Relaxed crystal structures

ScAuAl (P-62c), relaxed in r2SCAN+rVV10:
{"group": "P-62c", "cell": {"a": 7.189, "c": 7.328}, "sites": [["Sc", "6h", 0.0126, 0.4106, 0.25], ["Au", "2b", 0, 0, 0.25], ["Au", "4f", "1/3", "2/3", 0.5177], ["Al", "6g", 0.7406, 0, 0]]}

Sc2RuGeSi (C2/m), relaxed in r2SCAN+rVV10:
{"group": "C2/m", "cell": {"a": 10.086, "b": 4.058, "c": 9.582, "beta": 117.87}, "sites": [["Sc", "4i", 0.003, 0, 0.1718], ["Sc", "4i", 0.1827, 0, 0.6135], ["Ru", "4i", 0.2679, 0, 0.1268], ["Ge", "4i", 0.4788, 0, 0.6223], ["Si", "4i", 0.3607, 0, 0.9365]]}

Sc2Zn3Al3 (Pmmm), relaxed in r2SCAN+rVV10:
{"group": "Pmmm", "cell": {"a": 4.052, "b": 4.035, "c": 8.086}, "sites": [["Sc", "2q", 0, 0, 0.2491], ["Zn", "1e", 0, 0.5, 0], ["Zn", "2t", 0.5, 0.5, 0.2494], ["Al", "1b", 0.5, 0, 0], ["Al", "1d", 0.5, 0, 0.5], ["Al", "1g", 0, 0.5, 0.5]]}

Sc4IrIn3 (P4/mmm), relaxed in r2SCAN+rVV10:
{"group": "P4/mmm", "cell": {"a": 3.148, "c": 16.689}, "sites": [["Sc", "2g", 0, 0, 0.0995], ["Sc", "2g", 0, 0, 0.3674], ["Ir", "1c", 0.5, 0.5, 0], ["In", "1d", 0.5, 0.5, 0.5], ["In", "2h", 0.5, 0.5, 0.2368]]}

Sc3Al2B2 (Cmmm), relaxed in r2SCAN+rVV10:
{"group": "Cmmm", "cell": {"a": 3.187, "b": 18.32, "c": 3.598}, "sites": [["Sc", "2a", 0, 0, 0], ["Sc", "4i", 0, 0.1801, 0], ["Al", "4j", 0, 0.407, 0.5], ["B", "4j", 0, 0.2736, 0.5]]}

Sc4IrIn3 (P4/mmm), relaxed in r2SCAN+rVV10:
{"group": "P4/mmm", "cell": {"a": 4.836, "c": 6.98}, "sites": [["Sc", "4i", 0, 0.5, 0.2344], ["Ir", "1a", 0, 0, 0], ["In", "1c", 0.5, 0.5, 0], ["In", "1b", 0, 0, 0.5], ["In", "1d", 0.5, 0.5, 0.5]]}
